Relaxed point defects in GeSi7 (R-3m)

Each is one defect in a periodic cell, named by the atoms that it adds and removes. Nearby atoms may have rearranged, and its site needn't be the most stable one. Unless it was free, the lattice is the bulk crystal's, which may come from another functional.

One interstitial Si atom (Ge8Si57, charge -4), loosely relaxed in r2SCAN:
65
Lattice="-7.7348 -4.4657 6.3141 0 8.9313 6.3141 -7.7348 4.4657 -6.3141" pbc="T T T"
Ge -7.746 4.481 -5.118
Si -7.57 8.878 -2.062
Si -7.747 2.294 -2.011
Si -5.817 5.547 -1.993
Si -9.63 5.603 -1.982
Si -3.867 2.099 -1.927
Si -11.602 2.264 -1.815
Si -5.774 3.311 -1.192
Si -9.663 3.37 -1.167
Si -7.704 6.683 -1.203
Si -9.733 10.065 1.142
Si -11.603 0.001 1.202
Ge -7.722 0.015 1.196
Si -13.526 3.383 1.173
Si -9.677 3.384 1.172
Si -5.806 3.404 1.181
Si -1.928 3.404 1.18
Ge -11.602 6.705 1.206
Si -7.747 6.748 1.151
Ge -3.867 6.722 1.211
Si -5.814 10.085 1.159
Si -3.866 0.046 1.271
Si -7.771 4.492 1.938
Si -13.522 1.142 1.974
Si -9.682 1.142 1.973
Si -5.797 1.178 1.996
Si -1.936 1.178 1.997
Si -11.602 4.447 1.978
Si -3.867 4.466 2.014
Si -5.834 7.848 1.956
Si -9.666 7.854 1.964
Si -7.769 11.141 1.957
Si -7.722 -2.172 4.303
Si -9.653 1.08 4.321
Si -5.84 1.138 4.331
Si -7.898 4.412 4.253
Si -11.602 4.517 4.304
Si -5.839 7.744 4.302
Si -1.895 7.746 4.302
Si -13.49 7.831 4.313
Si -9.714 7.832 4.312
Si -3.867 4.539 4.389
Si -6.008 5.468 5.035
Si -1.725 5.47 5.035
Si -9.695 -1.155 5.121
Si -5.807 -1.096 5.148
Ge -11.602 2.239 5.092
Si -7.767 2.216 5.112
Ge -3.867 2.255 5.103
Si -13.5 5.592 5.107
Si -9.704 5.592 5.106
Ge -7.755 8.949 5.082
Si -3.867 8.678 5.224
Si -11.603 8.931 5.164
Si -3.865 6.253 6.09
Si -7.723 2.282 7.466
Si -9.655 5.619 7.473
Si -5.733 5.6 7.455
Si -7.698 0.025 8.251
Si -9.636 3.383 8.27
Si -5.803 3.389 8.279
Si -11.602 6.683 8.326
Si -7.699 6.674 8.27
Si -3.867 6.775 8.526
Ge -7.714 4.484 11.397

One interstitial Si atom (Ge8Si57, charge -3, atomic moments summing to 0.2 μB), loosely relaxed in r2SCAN:
65
Lattice="-7.7348 -4.4657 6.3141 0 8.9313 6.3141 -7.7348 4.4657 -6.3141" pbc="T T T"
Ge -7.747 4.478 -5.118
Si -7.74 2.3 -2.005
Si -9.629 5.604 -1.985
Si -5.816 5.554 -1.99
Si -7.582 8.883 -2.034
Si -3.868 2.121 -1.925
Si -11.603 2.272 -1.834
Si -5.777 3.325 -1.188
Si -9.661 3.378 -1.168
Si -7.708 6.681 -1.192
Si -9.719 10.043 1.141
Si -11.602 0.002 1.2
Ge -7.72 0.011 1.195
Si -13.529 3.368 1.173
Si -9.675 3.366 1.173
Si -5.804 3.397 1.182
Si -1.929 3.397 1.182
Ge -11.602 6.692 1.204
Si -7.74 6.735 1.167
Ge -3.866 6.721 1.208
Si -5.808 10.079 1.166
Si -3.866 0.052 1.262
Si -7.765 4.478 1.948
Si -13.524 1.135 1.976
Si -9.679 1.133 1.977
Si -5.798 1.177 1.995
Si -1.935 1.177 1.995
Si -11.601 4.434 1.971
Si -3.867 4.463 2.003
Si -9.667 7.838 1.966
Si -5.829 7.847 1.956
Si -7.76 11.139 1.959
Si -7.729 -2.165 4.311
Si -9.654 1.087 4.326
Si -5.84 1.141 4.33
Si -7.889 4.419 4.28
Si -11.602 4.525 4.308
Si -13.494 7.828 4.311
Si -9.712 7.831 4.312
Si -5.836 7.763 4.301
Si -1.897 7.768 4.299
Si -3.865 4.531 4.376
Si -5.998 5.498 5.032
Si -1.733 5.503 5.029
Si -9.694 -1.142 5.126
Si -5.808 -1.086 5.147
Ge -11.603 2.247 5.09
Si -7.763 2.217 5.122
Ge -3.866 2.253 5.099
Si -13.502 5.597 5.115
Si -9.704 5.599 5.113
Ge -7.755 8.953 5.081
Si -3.867 8.715 5.208
Si -11.604 8.935 5.152
Si -3.864 6.221 6.062
Si -7.728 2.269 7.481
Si -9.663 5.614 7.479
Si -5.748 5.577 7.454
Si -7.705 0.013 8.263
Si -9.64 3.383 8.27
Si -5.802 3.372 8.28
Si -11.603 6.687 8.325
Si -7.709 6.672 8.274
Si -3.867 6.764 8.473
Ge -7.713 4.489 11.396
